Relaxed structures from a DFT study of these cases:
- an O vacancy with added 2 H near the interface of amorphous HfO2 on amorphous InGaZnO4
- an O vacancy near the interface of amorphous HfO2 on amorphous InGaZnO4

They can include metastable forms and reference structures, such as a clean host or a free molecule. Learned potentials proposed many of the starting structures, and made any amorphous part.

A periodic cell (Ga20H2Hf40In20O159Zn20), relaxed in r2SCAN:
261
Lattice="11 0 0 0 11 0 0 0 26.3517" pbc="T T T"
O 7.864 1.05 0.049
O 6.043 8.402 0.097
In 1.714 9.321 0.234
O 4.357 5.716 0.436
O 5.166 0.094 0.453
Ga 0.856 4.349 0.72
O 3.428 8.275 0.667
In 9.519 2.178 0.894
O 10.356 5.598 0.885
Zn 5.22 2.033 0.999
O 0.211 7.966 1.115
O 7.6 9.79 1.532
Zn 6.97 7.517 1.598
O 7.17 5.443 1.689
In 4.826 9.584 1.819
O 0.732 10.306 1.834
In 1.862 1.056 1.911
In 9.681 9.596 1.853
O 0.731 2.855 1.982
O 1.829 5.379 1.982
Zn 7.259 0.615 2.064
O 3.642 2.164 2.188
Ga 8.98 5.526 2.244
In 3.623 6.612 2.213
O 6.622 2.444 2.331
O 8.789 7.482 2.275
Ga 0.642 6.782 2.477
O 9.262 0.845 2.613
O 9.209 3.67 2.653
O 5.343 7.766 2.776
O 3.181 10.454 2.827
Zn 2.935 3.784 2.893
Zn 6.181 4.228 2.906
O 1.974 7.842 3.13
O 4.489 4.9 3.45
O 5.822 10.886 3.38
O 10.441 5.945 3.636
Ga 1.59 9.629 3.575
Zn 4.2 0.945 3.715
Zn 8.115 2.47 3.844
In 0.088 3.858 3.802
O 10.332 9.32 3.919
O 1.206 0.636 4.084
O 7.645 6.029 4.479
In 9.109 7.637 4.497
In 10.175 0.403 4.596
O 1.984 4.014 4.579
In 5.762 7.236 4.752
Ga 6.821 10.416 4.824
O 6.731 3.321 4.998
O 3.643 6.83 4.953
O 7.284 8.691 4.957
O 8.14 0.744 5.175
O 10.198 2.638 5.207
O 3.708 1.754 5.383
O 2.033 9.448 5.438
In 3.656 4.813 5.537
Ga 7.253 4.861 5.844
Zn 5.4 2.198 6.045
In 1.981 0.673 6.09
Ga 2.976 8.026 6.13
O 5.957 0.128 6.304
O 5.642 5.659 6.315
O 9.934 7.554 6.432
O 10.952 10.784 6.516
O 4.742 8.516 6.667
Zn 0.378 8.85 6.716
Ga 10.623 3.079 6.953
Ga 7.732 1.019 7.05
O 8.34 4.948 7.332
O 0.093 4.803 7.352
O 1.806 7.488 7.436
Ga 4.854 10.184 7.433
Ga 9.78 6.128 7.534
O 3.275 4.471 7.561
O 0.973 1.948 7.655
O 6.439 2.271 7.677
Zn 5.632 7.059 7.696
O 3.113 10.774 7.692
O 9.166 2.211 7.777
Zn 1.749 5.63 8.041
O 8.453 10.592 7.958
In 10.334 0.444 8.473
O 7.228 7.393 8.689
In 7.729 3.564 8.862
O 0.599 9.635 8.942
O 5.613 10.429 9.066
Zn 2.024 2.333 9.194
Ga 4.223 4.564 9.201
O 4.499 6.524 9.165
Ga 2.392 10.096 9.248
O 10.298 6.671 9.272
Zn 5.517 1.415 9.405
In 7.548 9.313 9.352
O 3.921 2.688 9.621
O 6.058 4.564 9.89
Ga 10.851 8.337 10.004
O 2.464 5.361 10.09
O 3.495 8.937 10.131
O 7.134 2.127 10.28
O 2.223 0.556 10.357
O 9.184 3.997 10.366
O 10.001 0.867 10.53
In 6.354 6.601 10.506
Ga 3.237 7.102 10.467
O 9.282 8.908 10.69
O 1.018 2.874 10.826
Ga 9.682 5.694 10.753
O 1.299 7.687 11.099
Ga 4.894 9.8 11.145
O 6.403 8.677 11.157
In 7.914 0.402 11.276
O 5.238 0.617 11.4
H 0.903 6.774 11.369
Zn 0.709 0.407 11.552
In 3.56 1.783 11.633
Ga 1.686 4.377 11.598
O 8.198 6.338 11.596
In 9.999 2.67 11.728
Zn 6.766 3.235 11.795
O 0.19 5.546 11.821
O 4.521 6.67 11.848
O 3.409 3.835 12.204
In 8.576 8.344 12.615
O 0.334 9.877 12.599
O 7.987 2.014 12.828
O 4.217 9.371 12.834
Ga 4.438 5.167 12.863
O 6.151 4.448 13.111
O 8.15 10.396 13.146
O 10.85 1.469 13.178
Ga 1.044 8.337 13.178
O 2.696 0.999 13.339
O 1.075 3.887 13.509
O 2.022 6.715 13.517
O 10.394 7.475 13.499
Zn 5.519 8.158 13.461
H 9.363 4.717 13.645
Zn 7.861 5.639 13.598
O 7.189 7.442 13.823
Zn 10.127 10.714 13.831
Hf 0.277 5.671 14.098
Zn 3.342 10.316 14.212
Hf 1.415 2.097 14.436
Hf 7.481 0.92 14.626
O 4.271 5.494 14.698
O 1.884 8.85 14.836
O 5.688 2.245 15.064
Hf 3.022 7.105 15.338
O 4.728 8.184 15.337
Hf 5.696 4.213 15.376
O 7.457 5.023 15.501
O 9.023 10.861 15.451
O 0.746 0.328 15.566
O 8.496 2.325 15.687
O 6.127 10.82 15.729
O 2.894 2.613 15.817
O 1.65 5.601 15.835
O 10.175 5.846 15.814
O 0.12 2.813 15.917
O 3.429 10.699 16.104
Hf 9.161 4.178 16.305
Hf 4.54 1.275 16.519
Hf 10.077 1.137 16.583
Hf 1.279 9.707 16.748
Hf 5.821 9.061 16.784
O 7.481 8.035 16.946
O 10.761 8.195 17.101
O 2.374 7.808 17.178
O 5.467 4.336 17.33
Hf 1.773 3.344 17.45
Hf 0.565 6.356 17.432
O 10.876 4.312 17.691
O 10.492 10.564 17.837
O 5.054 7.408 17.933
O 5.854 1.481 18.036
O 8.28 4.635 17.987
Hf 9.024 8.746 18.142
O 3.484 2.314 18.249
Hf 6.689 6.144 18.218
O 9.351 1.997 18.287
O 2.256 10.242 18.357
O 2.092 5.152 18.547
O 1.046 1.927 18.584
O 5.107 9.917 18.55
O 7.956 10.405 18.556
Hf 3.524 8.501 19.037
Hf 5.215 3.226 19.154
O 8.099 7.198 19.226
O 10.571 6.126 19.322
Hf 9.828 3.783 19.359
Hf 9.653 0.418 19.64
Hf 2.556 0.839 19.672
O 5.808 5.315 19.745
O 1.651 7.782 19.72
Hf 6.297 0.248 19.754
O 9.966 8.935 19.975
O 6.836 2.523 20.163
O 4.551 1.278 20.359
Hf 1.374 5.779 20.375
O 0.501 0.174 20.602
O 8.617 4.788 20.56
O 2.984 9.938 20.626
O 0.429 4.024 20.719
O 4.246 7.601 20.68
O 9.691 2.195 20.767
O 4.157 3.828 20.792
O 8.097 0.175 20.919
Hf 9.247 6.703 20.936
Hf 0.773 9.134 21.06
O 2.259 1.994 21.364
O 5.972 9.93 21.45
Hf 4.646 5.724 21.623
Hf 7.5 3.554 21.756
O 0.147 7.021 21.76
Hf 0.377 2.221 21.884
O 7.886 7.833 21.866
O 2.527 5.931 21.994
Hf 4.107 2.334 22.323
O 6.494 5.211 22.305
Hf 4.165 9.229 22.268
Hf 7.883 9.785 22.398
O 2.066 8.689 22.611
O 10.066 9.555 22.563
O 4.014 0.23 22.837
O 6.135 2.418 22.872
O 8.945 5.658 22.874
O 5.074 7.39 23.105
O 4.131 4.29 23.216
O 8.682 2.91 23.265
O 0.605 0.807 23.449
O 0.385 3.394 23.517
Hf 1.507 6.966 23.468
Hf 7.235 6.732 23.577
O 8.504 0.123 24.002
O 7.25 8.768 24.118
O 3.24 2.121 24.288
Hf 9.674 4.423 24.358
Hf 10.38 10.419 24.379
O 3.943 9.271 24.511
O 6.105 0.304 24.555
Hf 7.286 1.995 24.587
O 0.074 6.022 24.612
O 2.934 6.337 24.701
Hf 4.104 0.246 24.87
O 5.874 5.835 24.891
O 0.59 8.626 24.883
Hf 1.186 2.063 25.008
Hf 3.987 4.351 25.188
O 8.463 6.345 25.275
Hf 4.562 7.418 25.327
O 8.227 3.6 25.628
O 5.553 3.057 25.717
Hf 7.247 10.027 25.792
O 10.77 0.811 25.909
O 10.731 3.347 25.921
Hf 10.131 7.276 25.884
O 9.283 9.26 25.909
O 2.245 3.688 26.012
O 2.359 0.394 26.104
Zn 6.851 4.841 26.247

A periodic cell (Ga20H2Hf40In20O159Zn20, charge +2), relaxed in r2SCAN:
261
Lattice="11 0 0 0 11 0 0 0 26.3517" pbc="T T T"
O 7.87 1.058 0.064
O 6.04 8.427 0.103
In 1.704 9.344 0.237
O 4.366 5.723 0.443
O 5.171 0.11 0.475
Ga 0.869 4.358 0.719
O 3.419 8.295 0.669
In 9.53 2.181 0.888
O 10.384 5.627 0.903
Zn 5.208 2.043 0.982
O 0.198 7.993 1.13
O 7.628 9.795 1.543
O 7.187 5.472 1.649
Zn 6.977 7.539 1.582
In 4.822 9.593 1.825
In 1.879 1.069 1.914
In 9.691 9.575 1.868
O 0.729 10.327 1.864
O 0.741 2.861 1.988
O 1.835 5.383 2
Zn 7.242 0.617 2.059
O 3.652 2.183 2.212
Ga 8.988 5.541 2.244
In 3.61 6.637 2.182
O 8.777 7.483 2.321
O 6.588 2.455 2.351
Ga 0.638 6.791 2.48
O 9.217 3.697 2.635
O 9.214 0.924 2.681
Zn 6.137 4.259 2.756
O 5.339 7.766 2.768
Zn 2.942 3.813 2.89
O 3.19 10.473 2.85
O 1.974 7.848 3.148
O 5.844 10.881 3.412
O 4.518 4.926 3.468
Ga 1.602 9.64 3.585
Zn 4.228 0.966 3.72
O 10.454 5.955 3.659
Zn 8.114 2.482 3.79
In 0.092 3.866 3.789
O 10.316 9.325 3.947
O 1.207 0.64 4.115
O 7.66 5.97 4.49
In 9.098 7.625 4.512
In 10.176 0.413 4.608
O 1.991 4.001 4.593
In 5.768 7.129 4.699
Ga 6.824 10.361 4.852
O 3.655 6.815 5.003
O 7.243 8.621 5.013
O 6.833 3.193 5.1
O 10.21 2.666 5.219
O 8.177 0.618 5.277
O 3.732 1.748 5.414
In 3.651 4.786 5.549
O 2.04 9.454 5.461
Ga 7.281 4.79 5.848
In 1.992 0.672 6.097
Zn 5.437 2.153 6.057
Ga 2.981 8.028 6.151
O 5.97 0.088 6.347
O 5.645 5.563 6.303
O 9.903 7.569 6.465
O 10.946 10.782 6.55
Zn 0.372 8.848 6.704
O 4.719 8.493 6.756
Ga 10.624 3.118 6.952
Ga 7.73 0.992 7.085
O 8.344 4.915 7.36
O 0.063 4.828 7.463
O 1.797 7.51 7.461
Ga 4.84 10.172 7.464
O 3.264 4.478 7.589
Ga 9.733 6.154 7.575
Zn 5.62 6.981 7.644
O 0.977 1.972 7.651
O 6.427 2.229 7.74
O 3.118 10.793 7.735
O 9.181 2.206 7.77
Zn 1.75 5.655 8.043
O 8.429 10.689 8.204
In 10.386 0.494 8.483
O 7.242 7.259 8.641
In 7.767 3.496 8.878
O 0.575 9.677 8.977
O 5.662 10.391 9.079
Zn 2.035 2.354 9.179
Ga 4.251 4.538 9.202
O 4.564 6.474 9.183
In 7.489 9.186 9.217
O 10.194 6.785 9.312
Ga 2.373 10.093 9.272
Zn 5.526 1.392 9.44
O 3.924 2.696 9.637
O 6.1 4.476 9.939
O 2.469 5.423 10.097
Ga 10.755 8.447 10.052
O 3.5 8.932 10.129
O 7.222 1.965 10.278
O 2.2 0.568 10.353
O 9.124 4.001 10.447
O 10.085 0.988 10.536
In 6.364 6.562 10.511
Ga 3.28 7.11 10.45
O 9.161 9.145 10.645
Ga 9.66 5.709 10.743
O 1.074 2.921 10.821
O 1.211 7.744 11.086
O 6.448 8.72 11.058
Ga 4.919 9.813 11.137
In 8.209 0.484 11.327
H 0.86 6.813 11.314
O 5.164 0.642 11.354
Zn 0.745 0.433 11.615
In 3.51 1.814 11.635
Ga 1.715 4.439 11.588
O 8.204 6.425 11.565
Zn 6.83 3.215 11.755
O 0.173 5.537 11.782
O 4.559 6.686 11.833
In 10.125 2.836 11.86
O 3.394 3.863 12.233
O 0.222 9.842 12.53
In 8.53 8.381 12.595
O 8.035 2.06 12.847
O 4.261 9.387 12.824
Ga 4.473 5.178 12.853
O 7.996 10.406 13.044
O 6.171 4.444 13.061
Ga 1.005 8.321 13.13
O 10.836 1.435 13.177
O 2.627 0.974 13.299
O 10.342 7.47 13.45
O 0.962 3.843 13.47
H 9.339 4.706 13.497
O 1.993 6.691 13.457
Zn 5.513 8.18 13.528
Zn 7.853 5.638 13.592
O 7.175 7.44 13.806
Zn 10.242 10.677 13.94
Hf 0.239 5.669 14.072
Zn 3.337 10.309 14.195
Hf 1.396 2.082 14.467
Hf 7.424 0.92 14.597
O 4.287 5.514 14.677
O 1.864 8.844 14.766
O 5.646 2.24 15.042
Hf 2.995 7.105 15.299
Hf 5.688 4.207 15.377
O 4.698 8.202 15.354
O 8.963 10.822 15.371
O 0.674 0.277 15.496
O 7.469 4.972 15.457
O 8.437 2.286 15.696
O 6.082 10.809 15.712
O 2.863 2.615 15.806
O 1.616 5.614 15.779
O 10.135 5.792 15.77
O 0.077 2.754 15.926
O 3.343 10.727 16.073
Hf 9.141 4.131 16.329
Hf 4.527 1.254 16.52
Hf 10.005 1.095 16.563
Hf 1.284 9.694 16.741
Hf 5.836 9.043 16.804
O 7.485 7.998 16.942
O 2.361 7.807 17.137
O 10.751 8.172 17.074
O 5.468 4.339 17.319
Hf 0.551 6.337 17.413
Hf 1.763 3.323 17.472
O 10.87 4.302 17.676
O 10.495 10.55 17.8
O 5.059 7.411 17.939
O 5.857 1.481 18.017
O 8.267 4.629 17.991
Hf 9.026 8.724 18.143
O 3.483 2.299 18.233
Hf 6.694 6.141 18.235
O 9.352 1.99 18.265
O 2.245 10.236 18.349
O 2.084 5.149 18.52
O 5.094 9.931 18.526
O 7.954 10.391 18.515
O 1.044 1.933 18.626
Hf 3.526 8.496 19.04
Hf 5.215 3.217 19.151
O 8.102 7.194 19.239
O 10.572 6.123 19.31
Hf 9.842 3.767 19.366
Hf 9.677 0.396 19.633
Hf 6.307 0.252 19.743
Hf 2.566 0.827 19.681
O 5.811 5.301 19.75
O 1.658 7.778 19.704
O 9.977 8.97 19.957
O 6.837 2.511 20.155
O 4.558 1.277 20.349
Hf 1.379 5.78 20.366
O 0.518 0.165 20.605
O 8.63 4.771 20.563
O 2.996 9.932 20.617
O 9.714 2.173 20.747
O 0.435 4.024 20.717
O 4.252 7.598 20.675
O 4.158 3.822 20.79
O 8.111 0.162 20.892
Hf 9.252 6.686 20.946
Hf 0.781 9.128 21.058
O 2.268 1.986 21.367
O 5.98 9.936 21.438
Hf 4.649 5.721 21.624
O 0.154 7.024 21.745
Hf 7.487 3.553 21.75
Hf 0.387 2.211 21.882
O 7.898 7.838 21.863
O 2.529 5.927 21.987
Hf 4.111 2.335 22.326
O 6.5 5.218 22.306
Hf 4.176 9.233 22.267
Hf 7.89 9.788 22.391
O 2.076 8.687 22.605
O 10.071 9.559 22.561
O 4.026 0.232 22.838
O 6.14 2.414 22.875
O 8.954 5.67 22.875
O 5.079 7.4 23.102
O 8.689 2.912 23.241
O 4.138 4.291 23.216
O 0.615 0.808 23.455
O 0.395 3.391 23.514
Hf 1.521 6.964 23.462
Hf 7.24 6.744 23.572
O 8.508 0.132 24.002
O 7.252 8.778 24.114
O 3.244 2.122 24.292
Hf 9.695 4.414 24.334
Hf 10.386 10.422 24.375
O 3.946 9.278 24.511
O 6.111 0.308 24.572
Hf 7.299 1.994 24.58
O 0.084 6.023 24.605
O 2.944 6.344 24.703
Hf 4.112 0.25 24.871
O 5.875 5.851 24.886
O 0.6 8.632 24.885
Hf 1.197 2.07 25.011
Hf 4.001 4.358 25.188
O 8.468 6.361 25.28
Hf 4.566 7.433 25.32
O 8.249 3.597 25.61
O 5.566 3.069 25.716
Hf 7.265 10.032 25.792
O 10.778 0.818 25.918
O 10.745 3.362 25.924
Hf 10.146 7.28 25.873
O 9.291 9.261 25.906
O 2.261 3.692 26.023
O 2.369 0.403 26.123
Zn 6.902 4.869 26.199

A periodic cell (Ga20H2Hf40In20O159Zn20, charge +2), relaxed in r2SCAN:
261
Lattice="11 0 0 0 11 0 0 0 26.3517" pbc="T T T"
O 7.867 1.044 0.033
O 6.055 8.401 0.094
In 1.721 9.32 0.233
O 5.18 0.082 0.445
O 4.38 5.704 0.433
Ga 0.876 4.342 0.71
O 3.439 8.272 0.659
In 9.519 2.174 0.876
O 10.384 5.604 0.889
Zn 5.237 2.02 0.974
O 0.215 7.972 1.115
O 7.631 9.785 1.523
Zn 6.988 7.519 1.588
O 7.189 5.446 1.67
In 4.843 9.576 1.816
O 0.748 10.307 1.845
In 1.891 1.053 1.906
In 9.702 9.577 1.855
O 0.763 2.85 1.976
O 1.847 5.37 1.984
Zn 7.268 0.602 2.061
O 3.671 2.166 2.186
Ga 8.997 5.524 2.24
In 3.636 6.61 2.192
O 6.627 2.434 2.327
O 8.797 7.473 2.294
Ga 0.657 6.779 2.47
O 9.253 0.875 2.636
O 9.232 3.675 2.629
Zn 6.175 4.22 2.832
O 5.357 7.755 2.769
O 3.209 10.458 2.826
Zn 2.962 3.787 2.891
O 1.994 7.832 3.135
O 5.856 10.868 3.397
O 4.522 4.904 3.465
O 10.464 5.943 3.642
Ga 1.626 9.624 3.571
Zn 4.243 0.954 3.701
Zn 8.153 2.46 3.816
In 0.115 3.858 3.775
O 10.343 9.309 3.925
O 1.236 0.63 4.085
O 7.669 5.988 4.485
In 9.127 7.62 4.504
In 10.204 0.396 4.583
O 2.008 3.996 4.585
In 5.792 7.162 4.72
Ga 6.845 10.372 4.838
O 6.802 3.239 5.035
O 3.683 6.823 4.985
O 7.283 8.639 4.992
O 8.188 0.658 5.226
O 10.203 2.647 5.176
O 3.757 1.745 5.39
O 2.09 9.456 5.442
In 3.658 4.799 5.553
Ga 7.283 4.806 5.838
Zn 5.461 2.149 6.044
In 2.039 0.637 6.069
Ga 3.019 8.033 6.144
O 6.005 0.089 6.34
O 5.656 5.58 6.315
O 9.931 7.552 6.458
O 10.984 10.771 6.498
O 4.764 8.492 6.748
Zn 0.399 8.835 6.732
Ga 10.632 3.087 6.912
Ga 7.77 0.975 7.071
O 8.37 4.901 7.327
O 0.106 4.796 7.375
O 1.833 7.492 7.432
Ga 9.784 6.114 7.544
Ga 4.906 10.162 7.49
O 1.001 1.951 7.596
O 3.271 4.486 7.598
O 6.471 2.231 7.712
O 9.212 2.173 7.746
Zn 5.627 6.982 7.683
O 3.188 10.813 7.731
Zn 1.749 5.658 8.056
O 8.504 10.631 8.107
In 10.435 0.445 8.446
O 7.268 7.246 8.659
In 7.777 3.502 8.854
O 0.628 9.612 8.86
Zn 2.157 2.383 9.007
O 5.794 10.402 9.069
Ga 4.252 4.576 9.233
O 4.576 6.486 9.235
In 7.617 9.172 9.222
Ga 2.409 10.071 9.248
O 10.349 6.693 9.279
Zn 5.566 1.406 9.428
O 3.981 2.707 9.565
O 6.115 4.469 10.003
Ga 10.949 8.34 10.022
O 3.652 8.967 10.024
O 2.469 5.484 10.085
O 9.264 3.991 10.236
O 2.103 0.525 10.305
O 7.266 1.995 10.277
O 10.125 0.972 10.49
In 6.365 6.583 10.522
Ga 3.217 7.199 10.514
O 9.315 9 10.565
Ga 9.704 5.697 10.705
O 1.398 2.949 10.78
O 1.414 7.914 11.09
O 6.547 8.745 11.069
Ga 5 9.858 11.079
O 5.063 0.702 11.269
In 8.252 0.633 11.44
In 3.371 1.841 11.547
In 10.445 2.89 11.536
Zn 0.724 0.268 11.64
Ga 1.839 4.559 11.607
O 8.224 6.334 11.55
Zn 6.641 3.214 11.738
O 0.038 5.145 11.858
O 4.571 6.752 11.88
O 3.521 3.911 12.154
In 8.594 8.351 12.481
O 0.115 9.788 12.626
O 4.379 9.456 12.796
Ga 4.492 5.236 12.892
O 7.523 1.949 12.963
Ga 1.008 8.212 12.96
O 8.136 10.369 13.023
O 10.673 1.519 13.081
O 6.182 4.491 13.137
O 2.481 0.931 13.209
O 2.007 6.523 13.377
O 10.372 7.312 13.368
O 1.16 3.811 13.548
Zn 5.584 8.198 13.495
Zn 7.846 5.617 13.575
H 9.314 4.657 13.769
O 7.265 7.462 13.784
Zn 10.049 10.697 13.908
Hf 0.271 5.578 14.043
Zn 3.279 10.282 14.08
Hf 1.287 2.017 14.436
O 1.856 8.752 14.637
Hf 7.244 0.934 14.673
O 4.229 5.448 14.731
O 5.495 2.229 15.136
Hf 2.967 7.082 15.242
O 4.7 8.13 15.308
O 0.514 0.242 15.449
Hf 5.678 4.198 15.401
O 8.799 10.834 15.425
O 7.429 5.066 15.546
H 9.378 6.714 15.626
O 5.894 10.764 15.712
O 8.261 2.318 15.76
O 2.714 2.514 15.834
O 1.498 5.681 15.805
O 10.003 5.997 15.823
O 10.918 2.748 15.869
O 3.17 10.69 15.973
Hf 9.079 4.104 16.321
Hf 4.393 1.189 16.546
Hf 9.884 1.077 16.552
Hf 1.293 9.731 16.663
Hf 5.819 8.976 16.77
O 7.527 8.023 16.892
O 2.391 7.835 17.093
O 10.755 8.214 17.09
O 5.432 4.331 17.344
Hf 1.697 3.333 17.464
O 10.852 4.39 17.574
Hf 0.658 6.453 17.558
O 10.442 10.588 17.825
O 5.073 7.384 17.93
O 5.774 1.455 18.006
O 8.256 4.596 18
O 3.408 2.282 18.24
Hf 6.679 6.092 18.24
Hf 9.011 8.754 18.153
O 9.316 2.046 18.253
O 2.199 10.28 18.304
O 2.099 5.128 18.544
O 5.046 9.914 18.468
O 7.93 10.415 18.536
O 0.957 2.014 18.679
Hf 3.51 8.492 19.015
Hf 5.159 3.191 19.142
O 8.093 7.173 19.202
Hf 9.874 3.824 19.342
O 10.572 6.053 19.334
Hf 9.631 0.476 19.621
O 1.598 7.715 19.582
Hf 6.27 0.247 19.734
Hf 2.503 0.83 19.688
O 5.807 5.268 19.761
O 9.957 8.844 19.969
O 6.787 2.465 20.129
O 4.5 1.252 20.339
Hf 1.405 5.746 20.425
O 0.456 0.151 20.585
O 8.626 4.771 20.552
O 4.205 7.571 20.64
O 2.942 9.901 20.575
O 9.665 2.23 20.746
O 0.445 4.022 20.743
O 4.112 3.811 20.783
O 8.091 0.172 20.899
Hf 9.25 6.7 20.934
Hf 0.741 9.108 21.041
O 2.228 1.964 21.384
O 5.955 9.916 21.402
Hf 4.661 5.697 21.634
Hf 7.498 3.506 21.708
O 0.178 7.003 21.736
O 7.869 7.829 21.838
Hf 0.349 2.214 21.897
O 2.547 5.927 22.025
Hf 4.151 9.207 22.248
Hf 4.095 2.315 22.318
O 6.518 5.176 22.298
Hf 7.87 9.776 22.378
O 10.073 9.531 22.538
O 2.058 8.683 22.574
O 4.007 0.201 22.815
O 6.131 2.388 22.839
O 8.978 5.694 22.865
O 5.077 7.376 23.067
O 8.676 2.916 23.239
O 4.147 4.272 23.212
O 0.594 0.799 23.442
O 0.386 3.386 23.516
Hf 1.517 6.975 23.49
Hf 7.248 6.721 23.556
O 8.508 0.108 23.979
O 7.247 8.757 24.099
O 3.239 2.093 24.272
Hf 9.68 4.417 24.342
Hf 10.378 10.405 24.366
O 6.108 0.291 24.539
O 3.943 9.249 24.485
Hf 7.276 1.994 24.572
O 0.085 6.012 24.608
O 2.946 6.337 24.708
Hf 4.11 0.226 24.854
O 5.881 5.837 24.872
O 0.608 8.613 24.875
Hf 1.192 2.049 25.006
Hf 4.005 4.345 25.186
O 8.471 6.326 25.272
Hf 4.578 7.417 25.319
O 8.238 3.588 25.612
O 5.564 3.039 25.69
Hf 7.261 10.022 25.779
O 10.774 0.795 25.902
O 10.741 3.344 25.916
Hf 10.141 7.265 25.878
O 9.291 9.242 25.889
O 2.261 3.676 26.001
O 2.371 0.382 26.102
Zn 6.898 4.871 26.215
